Relaxed structures: Pt3In2 with Cu on 5 of 12 Pt sites and Zn on 2 of 8 In sites

The cell and atoms relaxed within their starting symmetry. The learned potential PET-MAD chose the sites of any additives.

The crystal (Cu5In6Pt7Zn2), relaxed in r2SCAN:
20
Lattice="5.404 -0.1217 -0.0144 -2.8071 4.8561 -0.0022 -0.0349 -0.0272 13.3142" pbc="T T T"
Cu 0.04 1.588 1.001
Cu 1.36 4.008 1.025
In 2.742 1.59 1.112
Pt -1.347 4.078 1.134
In 0.075 0.044 3.301
In 0.033 3.229 3.287
Pt 0.076 1.644 5.486
Pt -1.335 4.094 5.509
In 2.775 1.597 5.554
Cu 1.38 4.027 5.652
Cu 1.186 0.687 7.881
Pt 3.908 0.618 7.964
In -0.208 3.114 7.988
Pt 2.491 3.069 7.962
Zn 2.632 1.516 9.999
Zn 2.393 4.619 9.99
In -0.207 3.144 11.941
Pt 2.487 3.075 12.033
Pt 3.94 0.639 12.058
Cu 1.201 0.692 12.097
